Relaxed surfaces of LiCr4N5 (P-1)

Miller indices refer to the conventional cell with roughly a = 5.0 Å, b = 7.7 Å, c = 5.0 Å, alpha = 102.6°, beta = 99.6°, gamma = 109.1°. A slab's termination, or an adsorbate's site, needn't be the most stable one. Unless it was free, the lattice is the bulk crystal's, which may come from another functional.

A (-131) slab with H added as an adsorbate (40 Cr, 1 H, 10 Li and 50 N atoms, net moment 16.1 μB), relaxed in RPBE with the first 60 atoms held:
101
Lattice="6.4653 0 0 -0.2375 13.2113 0 0 0 22.7141" pbc="T T F"
Li 3.028 2.41 5.801
Li 0.295 7.659 5.784
N 3.69 4.529 5.871
N 6.131 5.591 5.949
N 2.395 6.989 5.943
N 0.922 9.84 5.879
N 3.642 10.981 5.885
N 2.304 0.26 5.957
N 5.048 1.755 5.962
N 0.944 3.066 5.969
N 4.722 8.366 5.997
Cr 2.852 9.017 6.028
N 6.007 12.378 5.965
Cr 1.71 5.034 6.086
Cr 4.066 12.91 6.126
Cr 0.379 1.123 6.18
Cr 5.492 3.755 6.234
Cr 4.158 6.286 6.226
Cr 5.386 10.242 6.185
Cr 1.208 11.704 6.197
Cr 2.396 0.487 7.933
Cr 1.146 3.072 7.92
N 2.889 9.041 7.929
N 0.441 1.189 7.986
N 1.625 5.092 8.019
Cr 6.217 5.75 7.96
N 0.332 7.699 8.037
Cr 4.878 8.351 7.991
Cr 0.907 9.657 8.001
N 1.566 11.639 8.033
N 4.037 13.025 8.04
Cr 4.867 1.73 8.084
N 2.95 2.35 8.074
N 5.622 3.735 8.053
Li 3.593 4.352 8.101
N 4.228 6.416 8.058
Cr 2.232 7.04 8.076
N 5.433 10.284 8.065
Cr 3.455 10.985 8.058
Li 6.04 12.394 8.181
N 6.27 5.764 10.003
N 3.582 11.104 9.993
N 2.517 0.449 10.127
Li 0.49 1.124 10.094
N 4.95 1.849 10.101
Cr 3.034 2.435 10.111
N 1.103 3.167 10.116
Cr 5.636 3.775 10.104
Cr 1.731 5.09 10.107
Cr 4.292 6.405 10.11
N 2.359 7.013 10.098
Cr 0.428 7.744 10.103
N 4.978 8.331 10.113
Li 2.973 9.055 10.12
N 0.945 9.731 10.087
Cr 5.54 10.414 10.103
Cr 1.612 11.695 10.107
Cr 4.15 12.976 10.111
N 3.657 4.415 10.212
N 6.108 12.287 10.221
Li 3.65 11.002 12.033
Cr 1.242 3.157 12.135
Li 6.348 5.831 12.126
N 0.516 7.828 12.146
Cr 5.064 8.455 12.13
N 4.26 13.113 12.149
Cr 2.558 0.53 12.196
Cr 5.061 1.822 12.191
N 3.135 2.483 12.17
N 5.705 3.779 12.171
Cr 3.709 4.418 12.237
N 1.829 5.087 12.196
N 4.324 6.44 12.168
N 3.024 8.997 12.224
N 5.654 10.371 12.173
N 1.66 11.761 12.174
Cr 6.232 12.408 12.157
N 0.573 1.143 12.279
Cr 2.325 7.114 12.254
Cr 1.072 9.705 12.266
Cr 5.712 3.723 13.993
Cr 4.324 6.466 13.972
Cr 3.094 9.102 14.035
Cr 1.991 11.706 14.012
Cr 4.305 13.135 14.038
Cr 1.9 5.149 14.118
Cr 5.637 10.481 14.085
Cr 0.655 1.175 14.18
N 5.213 1.818 14.22
N 3.681 11.03 14.245
N 2.539 0.358 14.334
N 1.081 3.177 14.282
N 3.828 4.579 14.288
N 2.523 7.124 14.255
Li 0.441 7.792 14.346
N 4.875 8.423 14.256
N 1.164 9.92 14.256
N 6.058 12.401 14.332
Li 3.145 2.494 14.418
N 6.279 5.638 14.527
H 6.238 5.641 15.558

A (-131) slab with Cl added as an adsorbate (1 Cl, 40 Cr, 10 Li and 50 N atoms, net moment 14.9 μB), relaxed in RPBE with the first 60 atoms held:
101
Lattice="6.4653 0 0 -0.2375 13.2113 0 0 0 22.7141" pbc="T T F"
Li 3.028 2.41 5.801
Li 0.295 7.659 5.784
N 3.69 4.529 5.871
N 6.131 5.591 5.949
N 2.395 6.989 5.943
N 0.922 9.84 5.879
N 3.642 10.981 5.885
N 2.304 0.26 5.957
N 5.048 1.755 5.962
N 0.944 3.066 5.969
N 4.722 8.366 5.997
Cr 2.852 9.017 6.028
N 6.007 12.378 5.965
Cr 1.71 5.034 6.086
Cr 4.066 12.91 6.126
Cr 0.379 1.123 6.18
Cr 5.492 3.755 6.234
Cr 4.158 6.286 6.226
Cr 5.386 10.242 6.185
Cr 1.208 11.704 6.197
Cr 2.396 0.487 7.933
Cr 1.146 3.072 7.92
N 2.889 9.041 7.929
N 0.441 1.189 7.986
N 1.625 5.092 8.019
Cr 6.217 5.75 7.96
N 0.332 7.699 8.037
Cr 4.878 8.351 7.991
Cr 0.907 9.657 8.001
N 1.566 11.639 8.033
N 4.037 13.025 8.04
Cr 4.867 1.73 8.084
N 2.95 2.35 8.074
N 5.622 3.735 8.053
Li 3.593 4.352 8.101
N 4.228 6.416 8.058
Cr 2.232 7.04 8.076
N 5.433 10.284 8.065
Cr 3.455 10.985 8.058
Li 6.04 12.394 8.181
N 6.27 5.764 10.003
N 3.582 11.104 9.993
N 2.517 0.449 10.127
Li 0.49 1.124 10.094
N 4.95 1.849 10.101
Cr 3.034 2.435 10.111
N 1.103 3.167 10.116
Cr 5.636 3.775 10.104
Cr 1.731 5.09 10.107
Cr 4.292 6.405 10.11
N 2.359 7.013 10.098
Cr 0.428 7.744 10.103
N 4.978 8.331 10.113
Li 2.973 9.055 10.12
N 0.945 9.731 10.087
Cr 5.54 10.414 10.103
Cr 1.612 11.695 10.107
Cr 4.15 12.976 10.111
N 3.657 4.415 10.212
N 6.108 12.287 10.221
Li 3.649 10.999 12.032
N 5.689 3.76 12.149
Li 6.341 5.813 12.129
N 0.5 7.822 12.143
Cr 5.062 8.446 12.133
N 4.248 13.104 12.148
Cr 2.545 0.526 12.219
Cr 5.038 1.833 12.223
N 3.117 2.481 12.179
Cr 1.209 3.159 12.189
Cr 3.664 4.418 12.244
N 1.834 5.107 12.184
N 4.291 6.448 12.156
N 3.016 8.991 12.227
N 5.654 10.364 12.173
N 1.654 11.75 12.184
Cr 6.234 12.405 12.158
N 0.564 1.139 12.291
Cr 2.284 7.081 12.297
Cr 1.064 9.682 12.286
Cr 5.757 3.928 13.987
Cr 4.413 6.409 13.973
Cr 3.087 9.052 14.021
Cr 2.028 11.677 14.022
Cr 4.302 13.151 14.021
Cr 5.616 10.473 14.088
Cr 0.586 1.146 14.189
N 5.183 1.8 14.211
N 1.038 3.171 14.228
N 3.82 4.569 14.226
N 2.53 7.138 14.221
N 4.884 8.432 14.236
N 3.689 11.02 14.246
N 2.531 0.329 14.329
N 6.205 5.652 14.303
N 1.158 9.919 14.251
N 6.041 12.406 14.32
Cr 1.786 5.142 14.374
Li 0.431 7.745 14.535
Li 3.157 2.532 14.556
Cl 1.796 5.128 16.665

A (-131) slab (40 Cr, 10 Li and 50 N atoms, net moment 15.6 μB), relaxed in RPBE with the first 60 atoms held:
100
Lattice="6.4653 0 0 -0.2375 13.2113 0 0 0 22.7141" pbc="T T F"
Li 3.028 2.41 5.801
Li 0.295 7.659 5.784
N 3.69 4.529 5.871
N 6.131 5.591 5.949
N 2.395 6.989 5.943
N 0.922 9.84 5.879
N 3.642 10.981 5.885
N 2.304 0.26 5.957
N 5.048 1.755 5.962
N 0.944 3.066 5.969
N 4.722 8.366 5.997
Cr 2.852 9.017 6.028
N 6.007 12.378 5.965
Cr 1.71 5.034 6.086
Cr 4.066 12.91 6.126
Cr 0.379 1.123 6.18
Cr 5.492 3.755 6.234
Cr 4.158 6.286 6.226
Cr 5.386 10.242 6.185
Cr 1.208 11.704 6.197
Cr 2.396 0.487 7.933
Cr 1.146 3.072 7.92
N 2.889 9.041 7.929
N 0.441 1.189 7.986
N 1.625 5.092 8.019
Cr 6.217 5.75 7.96
N 0.332 7.699 8.037
Cr 4.878 8.351 7.991
Cr 0.907 9.657 8.001
N 1.566 11.639 8.033
N 4.037 13.025 8.04
Cr 4.867 1.73 8.084
N 2.95 2.35 8.074
N 5.622 3.735 8.053
Li 3.593 4.352 8.101
N 4.228 6.416 8.058
Cr 2.232 7.04 8.076
N 5.433 10.284 8.065
Cr 3.455 10.985 8.058
Li 6.04 12.394 8.181
N 6.27 5.764 10.003
N 3.582 11.104 9.993
N 2.517 0.449 10.127
Li 0.49 1.124 10.094
N 4.95 1.849 10.101
Cr 3.034 2.435 10.111
N 1.103 3.167 10.116
Cr 5.636 3.775 10.104
Cr 1.731 5.09 10.107
Cr 4.292 6.405 10.11
N 2.359 7.013 10.098
Cr 0.428 7.744 10.103
N 4.978 8.331 10.113
Li 2.973 9.055 10.12
N 0.945 9.731 10.087
Cr 5.54 10.414 10.103
Cr 1.612 11.695 10.107
Cr 4.15 12.976 10.111
N 3.657 4.415 10.212
N 6.108 12.287 10.221
Li 3.651 10.996 12.032
Cr 1.229 3.14 12.139
Li 6.335 5.827 12.113
N 0.512 7.83 12.141
Cr 5.061 8.449 12.131
N 4.257 13.107 12.149
Cr 2.554 0.522 12.213
Cr 5.049 1.829 12.222
N 3.13 2.48 12.177
N 5.699 3.764 12.156
N 1.837 5.088 12.194
N 4.305 6.445 12.161
N 3.021 8.991 12.228
N 5.653 10.367 12.174
N 1.659 11.752 12.181
Cr 6.235 12.406 12.156
N 0.573 1.139 12.285
Cr 3.709 4.43 12.255
Cr 2.315 7.108 12.294
Cr 1.066 9.694 12.281
Cr 5.769 3.894 13.988
Cr 4.435 6.425 13.98
Cr 3.083 9.057 14.034
Cr 2.019 11.685 14.017
Cr 4.305 13.15 14.028
Cr 1.753 5.147 14.127
Cr 5.622 10.481 14.088
Cr 0.611 1.161 14.185
N 5.205 1.814 14.217
N 2.518 7.113 14.245
N 3.685 11.013 14.248
N 2.541 0.338 14.335
N 1.067 3.19 14.271
N 3.796 4.589 14.265
N 6.238 5.651 14.343
N 4.879 8.425 14.251
N 1.158 9.921 14.257
N 6.047 12.411 14.329
Li 3.167 2.521 14.431
Li 0.435 7.772 14.411
